Relaxed surfaces of Sc11Te16 (P2/m)

Miller indices refer to the conventional cell with roughly a = 7.1 Å, b = 16.4 Å, c = 13.7 Å, beta = 100.0°. A slab's termination, or an adsorbate's site, needn't be the most stable one. Unless it was free, the lattice is the bulk crystal's, which may come from another functional.

A (031) slab (66 Sc and 96 Te atoms), relaxed in r2SCAN+rVV10:
162
Lattice="7.1176 0 0 0.0604 43.8002 0 0 0 31.4403" pbc="T T F"
Te 6.845 0.226 7.239
Te 1.164 7.29 7.869
Te 5.653 29.14 7.895
Sc 4.63 1.274 8.4
Te 2.385 2.984 8.563
Te 7.165 35.795 8.611
Te 3.847 10.029 8.824
Te 4.658 14.04 8.818
Sc 6.023 8.252 8.956
Sc 3.48 30.244 9.04
Te 1.213 31.923 9.128
Te 6.046 20.986 9.306
Te 3.41 42.788 9.397
Te 2.738 38.806 9.457
Sc 4.916 37.077 9.64
Sc 0.943 0.681 9.663
Sc 2.343 15.351 9.754
Te 0.098 17.077 9.775
Te 4.672 6.094 9.996
Te 1.61 23.985 10.133
Te 2.265 27.964 10.08
Sc 6.267 33.544 10.132
Sc 5.613 11.711 10.19
Sc 2.355 7.884 10.323
Sc 3.787 22.265 10.332
Sc 6.95 29.626 10.319
Te 5.849 2.294 10.707
Te 1.091 13.109 10.748
Te 3.639 34.878 10.686
Sc 5.153 18.734 10.847
Sc 4.585 40.543 10.793
Sc 3.36 3.782 11.088
Sc 1.357 36.722 11.093
Te 6.978 42.148 11.184
Te 0.02 9.417 11.275
Sc 5.955 14.94 11.292
Te 2.543 20.019 11.316
Te 4.789 31.294 11.306
Sc 3.487 25.732 11.424
Te 1.143 5.507 11.741
Sc 0.306 21.872 11.748
Te 5.859 27.309 11.851
Te 6.114 38.291 11.858
Sc 4.654 43.772 11.947
Te 3.609 16.458 11.986
Te 2.162 1.505 12.493
Sc 5.888 7.05 12.518
Te 0.152 34.411 12.541
Te 4.993 23.463 12.582
Sc 3.534 28.974 12.606
Te 4.724 12.53 12.69
Te 3.513 8.586 13.113
Te 6.213 19.588 13.229
Te 1.147 30.442 13.167
Sc 4.812 35.907 13.218
Te 3.401 41.344 13.171
Sc 2.346 14.035 13.329
Te 4.724 4.586 13.693
Te 2.444 37.509 13.725
Sc 1.034 42.905 13.761
Te 0.026 15.638 13.914
Sc 3.72 21.007 13.882
Te 2.313 26.508 13.852
Sc 2.321 6.178 14.296
Te 1.34 22.645 14.362
Sc 7.024 28.154 14.405
Te 5.798 0.709 14.458
Te 1.196 11.715 14.546
Te 3.678 33.593 14.495
Te 7.105 7.8 15.032
Sc 3.456 2.284 15.05
Te 4.75 29.722 15.115
Sc 1.278 35.138 15.051
Te 7.005 40.599 15.063
Sc 5.971 13.274 15.176
Te 2.556 18.735 15.174
Sc 3.624 24.199 15.173
Te 1.138 3.849 15.653
Sc 2.383 9.361 15.72
Te 5.943 25.793 15.741
Sc 2.413 31.261 15.72
Te 6.001 36.729 15.7
Sc 4.619 42.163 15.662
Te 3.628 14.872 15.788
Sc 0.207 20.359 15.778
Sc 5.912 5.447 16.264
Te 0.076 32.799 16.326
Sc 1.202 38.323 16.267
Te 2.27 43.787 16.267
Te 4.778 10.922 16.408
Sc 1.309 16.438 16.39
Te 4.939 21.922 16.378
Sc 3.548 27.384 16.389
Te 3.569 7.007 16.894
Te 1.148 28.929 16.945
Te 6.084 18.012 16.982
Sc 4.919 34.368 17.036
Sc 2.444 12.543 17.145
Te 3.486 39.877 17.078
Te 4.739 3.083 17.526
Te 2.512 36.013 17.589
Sc 1.106 41.515 17.558
Te 0.042 14.135 17.748
Sc 3.792 19.617 17.68
Te 2.382 25.013 17.715
Sc 2.419 4.687 18.112
Sc 7.132 26.614 18.222
Te 5.73 42.934 18.212
Te 1.252 10.136 18.327
Te 1.425 21.178 18.269
Te 3.679 32.08 18.274
Te 0.041 6.191 18.75
Sc 1.292 33.548 18.834
Sc 5.995 11.672 18.922
Te 2.603 17.217 18.947
Te 4.674 28.111 18.9
Te 6.951 39.059 18.858
Te 1.157 2.264 19.455
Sc 0.172 18.749 19.494
Te 5.829 24.231 19.582
Te 6.084 35.212 19.589
Te 3.622 13.214 19.699
Sc 4.52 40.65 19.692
Sc 1.339 36.79 20.016
Sc 5.928 3.782 20.149
Te 7.154 31.228 20.134
Te 2.283 42.503 20.124
Te 4.745 9.304 20.165
Te 4.965 20.374 20.256
Sc 3.468 25.8 20.347
Sc 1.405 14.939 20.352
Sc 0.241 21.979 20.647
Sc 6.79 43.788 20.593
Te 3.674 5.612 20.692
Te 6.034 16.427 20.733
Te 1.187 27.644 20.754
Sc 2.41 10.838 21.117
Sc 4.994 32.896 21.121
Sc 1.039 40.257 21.108
Sc 6.27 7.011 21.25
Sc 5.676 28.978 21.308
Te 3.216 38.537 21.307
Te 0.093 12.627 21.445
Te 2.561 34.558 21.361
Te 4.667 1.645 21.665
Sc 2.422 3.371 21.686
Sc 3.822 18.041 21.778
Sc 7.028 25.445 21.8
Te 1.416 19.734 22.043
Te 2.087 23.715 21.984
Te 5.898 41.536 22.135
Te 3.612 30.599 22.312
Sc 1.346 32.278 22.4
Sc 5.86 10.47 22.484
Te 0.107 4.682 22.623
Te 0.918 8.693 22.617
Te 4.778 26.726 22.829
Te 2.38 15.738 22.877
Sc 0.135 17.448 23.04
Te 6.29 33.382 23.546
Te 3.601 11.432 23.571
Te 5.038 18.496 24.201

A (131) slab (66 Sc and 96 Te atoms), relaxed in r2SCAN+rVV10 with the first 60 atoms held:
162
Lattice="16.5153 0 0 -4.2714 24.0171 0 0 0 26.8632" pbc="T T F"
Te 2.48 23.318 11.281
Te 1.917 14.141 11.445
Te 6.055 14.166 11.422
Sc 6.122 2.168 11.458
Te 5.441 4.948 11.586
Sc 1.216 16.97 11.619
Te 0.496 19.793 11.73
Sc 4.776 7.737 11.793
Te 4.016 10.638 11.913
Sc 8.068 22.627 11.931
Te -0.125 10.599 11.95
Te 3.396 1.445 12.133
Sc -0.885 13.5 12.07
Sc 2.676 4.267 12.244
Te -1.55 16.289 12.276
Te 1.974 7.096 12.417
Te 14.351 7.071 12.44
Sc -2.231 19.069 12.405
Sc 13.598 9.866 12.639
Te -2.86 21.936 12.581
Sc 0.615 0.773 12.756
Te 12.933 12.704 12.768
Te 12.312 3.548 12.946
Te -0.068 3.568 12.927
Sc 11.549 6.409 13.042
Te 11.558 18.352 13.085
Te 10.861 9.225 13.242
Sc 10.889 21.174 13.298
Te 10.269 0.001 13.429
Te 14.409 0.02 13.412
Sc 1.946 12.053 13.456
Sc 9.568 2.824 13.602
Te 9.522 14.864 13.617
Sc 8.778 17.688 13.717
Te 8.852 5.663 13.794
Sc 8.163 8.495 13.929
Te 3.954 20.502 13.93
Te 8.1 20.505 13.928
Te 7.474 11.326 14.064
Sc 3.276 23.318 14.141
Te 6.803 2.126 14.242
Sc 6.757 14.166 14.256
Sc 14.38 4.937 14.402
Te 1.916 16.97 14.446
Te 6.057 16.988 14.429
Te 5.464 7.764 14.616
Sc 1.165 19.832 14.56
Sc 4.776 10.581 14.816
Te 0.496 22.655 14.773
Te -0.122 13.421 14.931
Te 4.014 13.442 14.912
Te 3.392 4.286 15.09
Sc -0.805 16.217 15.102
Sc 2.728 7.123 15.219
Te -1.602 19.071 15.277
Te 1.974 9.918 15.418
Te 14.351 9.894 15.441
Sc -2.231 21.937 15.453
Te 1.36 0.701 15.582
Sc 13.65 12.723 15.614
Te 8.94 9.616 6.926
Te 5.687 18.448 7.27
Te 7.148 6.01 7.589
Te 4.405 23.8 7.561
Te 8.133 14.931 7.837
Te 3.864 14.954 7.793
Sc 4.897 21.033 7.938
Sc 8.257 12.156 7.99
Sc 6.377 8.817 8.238
Te 1.734 11.309 8.315
Sc 3.078 17.634 8.297
Te 2.212 20.464 8.338
Te 5.448 2.171 8.527
Te 5.659 11.512 8.522
Te -1.086 22.777 8.555
Sc 1.745 23.331 8.588
Te 13.942 4.395 8.7
Sc 1.317 14.146 8.748
Sc 9.096 7.548 8.779
Te -0.187 7.886 8.797
Te 0.42 16.861 8.776
Sc 4.818 4.981 8.893
Te 3.869 7.719 8.894
Te -1.585 13.455 9.149
Te 2.035 4.261 9.242
Sc -0.879 10.668 9.178
Sc 6.024 16.23 9.225
Sc 2.771 1.42 9.409
Te -2.961 19.139 9.565
Sc 13.797 7.15 9.708
Te 12.867 9.923 9.687
Te -0.065 0.68 9.818
Te 12.259 0.623 9.851
Te 11.57 15.55 9.886
Sc -3.529 21.872 9.874
Sc -0.422 3.39 10.13
Sc 12.305 12.864 10.1
Sc 11.691 3.348 10.235
Te 11.053 6.213 10.182
Sc 9.501 0.025 10.336
Sc 1.892 9.214 10.314
Sc 10.936 18.327 10.38
Te 10.188 21.183 10.381
Te 9.532 12.013 10.487
Te 5.954 21.177 10.508
Te 8.883 2.851 10.727
Sc 8.911 14.871 10.728
Te 8.123 17.687 10.833
Te 7.483 8.538 10.946
Te 3.989 17.636 10.996
Sc 6.735 11.433 11.245
Sc 3.213 20.404 11.187
Te 12.9 15.543 15.617
Sc 0.71 3.496 15.783
Te -0.073 6.417 15.86
Te 12.321 6.35 15.997
Sc 11.513 9.227 16.114
Sc 3.976 18.322 16.127
Te 11.553 21.176 16.132
Sc 10.608 0.167 16.212
Te 10.867 12.028 16.15
Te 14.401 2.831 16.346
Te 10.281 2.896 16.524
Sc 9.451 5.736 16.507
Sc 10.201 14.836 16.548
Sc 10.88 24.002 16.521
Te 9.585 17.67 16.621
Sc 8.712 20.396 16.65
Te 8.81 8.453 16.715
Sc 7.423 2.162 16.986
Te 7.464 14.066 17.133
Te 3.885 23.307 17.068
Sc 6.82 16.873 17.159
Te 6.135 19.648 17.524
Te 1.846 19.825 17.469
Sc 1.023 22.615 17.495
Te 5.449 10.612 17.585
Te 8.336 23.025 17.627
Sc 4.255 4.235 17.726
Sc 14.385 7.936 17.722
Sc 4.566 13.355 17.685
Te 7.042 4.867 17.75
Te -0.108 16.233 17.842
Te 4.18 16.23 18.022
Te 4.962 1.447 18.112
Te 3.504 7.06 18.094
Sc -0.988 18.94 18.063
Sc 2.705 10.059 18.152
Te -1.543 21.84 18.247
Te -1.952 12.796 18.342
Sc 13.645 15.613 18.378
Te 1.615 3.578 18.631
Sc 0.751 6.368 18.616
Sc 11.974 12.083 18.742
Sc 15.436 3.014 18.934
Te 12.167 9.225 18.94
Te 2.22 12.64 18.913
Te 0.09 9.086 19.037
Te 15.735 0.348 19.243
Te 13.179 18.213 19.236
Te 10.985 14.646 19.295
Te 14.625 5.661 19.537

A (10-2) slab (44 Sc and 64 Te atoms), relaxed in r2SCAN+rVV10 with the first 54 atoms held:
108
Lattice="16.4557 0 0 0 18.0077 0 0 0 24.2439" pbc="T T F"
Te 0 4.772 10.128
Te 4.106 4.784 10.122
Te 8.228 4.797 10.124
Te 12.35 4.784 10.122
Sc 6.145 6.811 10.33
Sc 10.311 6.811 10.33
Sc 2.076 6.925 10.384
Sc 14.38 6.925 10.384
Te 0 8.948 10.599
Te 4.136 8.919 10.582
Te 8.228 8.903 10.639
Te 12.319 8.919 10.582
Sc 8.228 1.959 10.784
Sc 6.135 10.963 10.784
Sc 10.321 10.963 10.784
Te 8.228 13.022 10.929
Te 0 12.977 10.969
Te 4.136 13.006 10.986
Te 12.319 13.006 10.986
Sc 2.076 15 11.184
Sc 14.38 15 11.184
Sc 6.145 15.115 11.238
Sc 10.311 15.115 11.238
Te 4.106 17.141 11.446
Te 8.228 17.128 11.444
Te 12.35 17.141 11.446
Te 0 17.153 11.44
Te 2.06 2.433 12.798
Te 6.183 2.437 12.798
Te 10.272 2.437 12.798
Te 14.396 2.433 12.798
Sc 4.124 4.486 13.019
Sc 12.332 4.486 13.019
Sc 0 4.457 13.08
Sc 8.228 4.566 13.052
Te 6.139 6.58 13.249
Te 10.317 6.58 13.249
Te 2.038 6.537 13.256
Te 14.417 6.537 13.256
Sc 0 8.614 13.458
Sc 2.093 17.618 13.458
Sc 14.363 17.618 13.458
Te 6.139 10.648 13.667
Te 10.317 10.648 13.667
Te 2.038 10.691 13.66
Te 14.417 10.691 13.66
Sc 0 12.771 13.836
Sc 4.124 12.742 13.897
Sc 8.228 12.663 13.864
Sc 12.332 12.742 13.897
Te 2.06 14.795 14.118
Te 6.183 14.791 14.118
Te 10.272 14.791 14.118
Te 14.396 14.795 14.118
Te 2.073 7.028 7.4
Te 14.383 7.028 7.4
Te 6.178 7.179 7.45
Te 10.278 7.179 7.45
Te 1.985 11.134 7.462
Te 14.471 11.134 7.462
Sc 0 9.138 7.8
Sc 4.202 9.199 7.811
Sc 8.228 9.174 7.836
Sc 12.254 9.199 7.811
Te 6.179 11.215 7.902
Te 10.276 11.215 7.902
Te 2.102 1.444 7.996
Te 14.354 1.444 7.996
Sc 0 13.114 8.192
Te 1.966 15.427 8.244
Te 14.49 15.427 8.244
Sc 2.105 4.263 8.308
Sc 14.351 4.263 8.308
Te 6.101 15.428 8.321
Te 10.354 15.428 8.321
Sc 8.228 17.328 8.626
Sc 0 17.541 8.599
Te 6.255 1.461 8.71
Te 10.201 1.461 8.71
Sc 4.222 17.504 8.674
Sc 12.234 17.504 8.674
Te 0 0.116 15.49
Te 3.984 0.17 15.642
Te 12.472 0.17 15.642
Sc 6.118 2.025 15.551
Sc 10.337 2.025 15.551
Sc 2.019 2.272 15.591
Sc 14.437 2.272 15.591
Sc 8.228 15.296 15.897
Te 0 4.208 16.009
Te 4.231 4.188 16.025
Te 12.225 4.188 16.025
Sc 6.102 6.445 16.016
Sc 10.354 6.445 16.016
Te 8.228 4.255 16.083
Te 8.228 0.148 16.266
Te 0 8.329 16.337
Sc 1.998 10.383 16.421
Sc 6.078 10.431 16.438
Sc 10.378 10.431 16.438
Sc 14.458 10.383 16.421
Te 4.199 8.336 16.816
Te 8.228 8.318 16.755
Te 12.257 8.336 16.816
Te 0 12.377 16.787
Te 4.091 12.368 16.791
Te 12.365 12.368 16.791
Te 8.228 12.504 16.843

A (110) slab (44 Sc and 64 Te atoms), relaxed in r2SCAN+rVV10:
108
Lattice="13.7335 0 0 1.2192 17.8875 0 0 0 27.7729" pbc="T T F"
Te 6.084 15.21 7.348
Te 12.827 5.693 7.649
Te 2.838 7.66 7.852
Te 6.266 10.063 8.235
Te 10.132 14.283 8.154
Sc 10.999 0.8 8.275
Sc 5.241 12.635 8.39
Te 13.624 16.425 8.41
Te 2.149 0.535 8.692
Te 5.521 2.935 8.87
Sc 4.14 5.412 8.913
Te 9.407 7.543 9.039
Te 12.966 9.67 9.196
Sc 11.393 12.025 9.216
Sc 0.591 7.009 9.54
Te 8.646 0.254 9.598
Sc 10.983 5.273 9.633
Te 2.781 11.778 9.569
Sc 8.085 15.635 9.607
Sc 4.687 16.121 9.636
Te 12.346 2.474 9.921
Sc 4.098 9.177 10.001
Sc 11.527 15.682 10.347
Te 2.001 4.555 10.447
Sc 7.509 8.957 10.59
Sc 1.323 17.8 10.588
Sc 3.459 2.047 10.746
Te 6.398 13.634 10.652
Te 5.659 6.737 10.783
Te 9.316 11.219 10.809
Te 13 13.342 11.066
Sc 10.914 8.76 11.187
Sc 6.861 2.074 11.256
Te 8.838 4.164 11.287
Te 2.627 15.311 11.378
Te 6.368 17.511 11.434
Sc 14.381 10.846 11.465
Te 12.419 6.352 11.765
Sc 10.331 1.7 11.91
Te 2.036 8.355 11.953
Sc 4.104 12.837 12.024
Te 9.395 15.017 12.213
Te 5.557 10.348 12.369
Te 12.939 17.094 12.478
Sc 3.519 5.853 12.616
Te 1.486 1.243 12.753
Sc 10.818 12.552 12.934
Te 4.992 3.374 13.005
Te 8.782 7.969 13.064
Te 12.328 10.086 13.385
Sc 10.213 5.498 13.543
Sc 4.122 16.667 13.498
Te 8.175 0.893 13.611
Te 1.966 12.063 13.773
Te 11.767 3.076 14
Sc 3.521 9.64 14.23
Te 5.558 14.245 14.162
Sc 10.831 16.358 14.275
Te 1.405 5.052 14.388
Te 4.951 7.17 14.708
Sc 2.916 2.587 14.839
Te 8.742 11.765 14.768
Te 12.248 13.896 15.02
Sc 10.214 9.285 15.157
Te 2.014 15.932 15.295
Te 8.176 4.791 15.404
Te 4.339 0.121 15.559
Sc 9.63 2.301 15.748
Te 11.697 6.784 15.82
Sc 3.403 13.439 15.863
Te 1.314 8.787 16.008
Sc 13.086 4.292 16.308
Te 8.585 15.515 16.339
Te 12.326 17.715 16.395
Te 4.896 10.974 16.486
Sc 6.872 13.064 16.517
Sc 2.819 6.379 16.585
Te 0.734 1.796 16.707
Te 4.417 3.92 16.963
Te 8.075 8.402 16.99
Sc 10.275 13.091 17.027
Te 7.335 1.505 17.12
Sc 6.224 6.182 17.183
Sc 13.63 15.226 17.185
Te 11.732 10.584 17.326
Sc 3.426 17.344 17.426
Sc 9.635 5.961 17.771
Te 1.387 12.664 17.852
Sc 2.75 9.865 18.139
Sc 10.266 16.905 18.137
Te 10.952 3.36 18.204
Sc 13.142 8.129 18.233
Te 5.087 14.885 18.175
Sc 6.867 17.391 18.166
Sc 2.34 3.113 18.557
Te 0.767 5.469 18.577
Te 4.326 7.595 18.734
Sc 9.594 9.726 18.86
Te 8.212 12.203 18.902
Te 11.584 14.603 19.08
Sc 8.492 2.504 19.383
Te 1.329 16.601 19.363
Te 7.467 5.076 19.537
Sc 2.735 14.338 19.498
Te 3.602 0.856 19.619
Te 10.895 7.479 19.921
Te 0.906 9.445 20.124
Te 8.869 17.816 20.425

A (010) slab (22 Sc and 32 Te atoms), relaxed in r2SCAN+rVV10 with the first 27 atoms held:
54
Lattice="7.1176 0 0 -2.3524 13.5305 0 0 0 29.343" pbc="T T F"
Te 1.219 1.694 11.581
Sc 5.923 3.297 11.619
Te 3.583 5.08 11.603
Sc -1.176 6.765 11.636
Te 1.183 8.451 11.603
Sc -1.158 10.233 11.619
Te 3.546 11.836 11.581
Te 0.021 5.079 13.649
Te 4.744 8.451 13.649
Te 4.756 1.669 13.679
Sc 2.394 3.392 13.667
Sc 2.371 10.139 13.667
Te 0.01 11.861 13.679
Sc 3.559 0 15.678
Te 1.185 1.666 15.682
Sc 5.958 3.419 15.688
Te 3.58 5.076 15.726
Te 1.185 8.454 15.726
Sc -1.192 10.111 15.688
Te 3.58 11.864 15.682
Te 4.809 1.643 17.771
Sc 2.366 3.31 17.771
Te 0.014 5.068 17.771
Sc 2.383 6.765 17.771
Te 4.751 8.462 17.771
Sc 2.399 10.221 17.771
Te -0.044 11.887 17.771
Te 3.903 4.917 7.115
Te 0.862 8.613 7.115
Te 1.17 1.744 7.424
Te 3.595 11.786 7.424
Sc -1.176 6.765 7.778
Sc 6.009 3.248 7.871
Sc -1.244 10.283 7.871
Sc 0 0 9.5
Sc 2.499 3.36 9.462
Sc 2.266 10.171 9.462
Te 4.689 1.541 9.609
Te 0.158 5.106 9.612
Te 4.608 8.424 9.612
Te 0.076 11.989 9.609
Te 1.139 1.6 19.779
Te 3.653 5.135 19.768
Te 1.112 8.396 19.768
Te 3.626 11.931 19.779
Sc 3.559 0 20.035
Sc 6.046 3.488 20.096
Sc -1.281 10.042 20.096
Sc 2.357 3.416 21.548
Sc 2.408 10.114 21.548
Te 4.616 1.777 21.982
Te 0.149 11.753 21.982
Te 0.151 4.884 22.129
Te 4.614 8.647 22.129

A (10-1) slab (44 Sc and 64 Te atoms), relaxed in r2SCAN+rVV10 with the first 46 atoms held:
108
Lattice="14.3451 0 0 0 16.4557 0 0 0 27.7625" pbc="T T F"
Te 3.12 0 11.385
Te 3.154 4.136 11.381
Te 3.148 8.228 11.441
Te 3.154 12.319 11.381
Sc 5.077 2.076 11.941
Sc 5.204 6.145 11.934
Sc 5.204 10.311 11.934
Sc 5.077 14.38 11.941
Te 7.171 0 12.506
Te 10.728 2.06 12.472
Te 7.162 4.106 12.496
Te 10.732 6.183 12.473
Te 7.149 8.228 12.493
Te 10.732 10.272 12.473
Te 7.162 12.35 12.496
Te 10.728 14.396 12.472
Sc 12.711 0 12.965
Sc 12.715 4.124 13.032
Sc 12.801 8.228 13.031
Sc 12.715 12.332 13.032
Te 0.362 2.038 13.576
Te 0.399 6.139 13.599
Te 0.399 10.317 13.599
Te 0.362 14.417 13.576
Sc 2.364 0 14.163
Sc 9.537 8.228 14.163
Te 4.33 6.139 14.728
Te 4.33 10.317 14.728
Te 4.367 2.038 14.75
Te 4.367 14.417 14.75
Sc 6.359 4.124 15.295
Sc 6.272 8.228 15.296
Sc 6.359 12.332 15.295
Sc 6.362 0 15.362
Te 11.902 0 15.821
Te 11.912 4.106 15.831
Te 11.924 8.228 15.834
Te 11.912 12.35 15.831
Te 8.346 2.06 15.855
Te 8.342 6.183 15.854
Te 8.342 10.272 15.854
Te 8.346 14.396 15.855
Sc 13.996 2.076 16.386
Sc 13.87 6.145 16.393
Sc 13.87 10.311 16.393
Sc 13.996 14.38 16.386
Te 2.526 2.005 7.48
Te 2.526 14.45 7.48
Te 2.064 6.161 7.972
Te 2.064 10.294 7.972
Te 10.083 8.228 8.346
Sc 4.387 0 8.653
Sc 3.919 4.146 8.716
Sc 3.858 8.228 8.723
Sc 3.919 12.31 8.716
Sc 1.446 0 9.009
Te 9.592 4.105 8.981
Te 5.978 6.173 9.005
Te 5.978 10.282 9.005
Te 9.592 12.351 8.981
Te 9.562 0 9.056
Te 6.068 2.201 9.099
Te 6.068 14.254 9.099
Sc 7.662 8.228 9.711
Sc 11.467 2.17 9.774
Sc 11.439 6.103 9.789
Sc 11.439 10.353 9.789
Sc 11.467 14.285 9.774
Te 13.3 0 10.087
Te 13.534 4.135 10.113
Te 13.526 8.228 10.108
Te 13.534 12.32 10.113
Sc 8.378 2.101 10.775
Sc 1.154 6.146 10.753
Sc 1.154 10.309 10.753
Sc 8.378 14.355 10.775
Te 1.624 8.228 16.73
Te 1.628 4.128 16.787
Te 1.628 12.328 16.787
Te 1.641 0 16.886
Sc 3.538 6.128 17.631
Sc 3.538 10.328 17.631
Sc 10.698 2.133 17.666
Sc 10.698 14.323 17.666
Te 5.472 0 18.15
Te 5.563 4.172 18.149
Te 5.532 8.228 18.125
Te 5.563 12.284 18.149
Sc 7.418 2.012 18.52
Sc 7.418 14.443 18.52
Sc 7.709 6.18 18.6
Sc 7.709 10.276 18.6
Te 13.134 2.042 19.136
Te 13.137 6.18 19.134
Te 13.137 10.276 19.134
Te 13.134 14.414 19.136
Te 9.457 0 19.256
Te 9.355 3.964 19.383
Te 9.355 12.492 19.383
Sc 0.838 4.137 19.542
Sc 0.766 8.228 19.469
Sc 0.838 12.319 19.542
Sc 0.922 0 19.676
Te 9.149 8.228 19.717
Te 2.688 6.219 20.28
Te 2.688 10.237 20.28
Te 2.318 2.128 20.727
Te 2.318 14.328 20.727
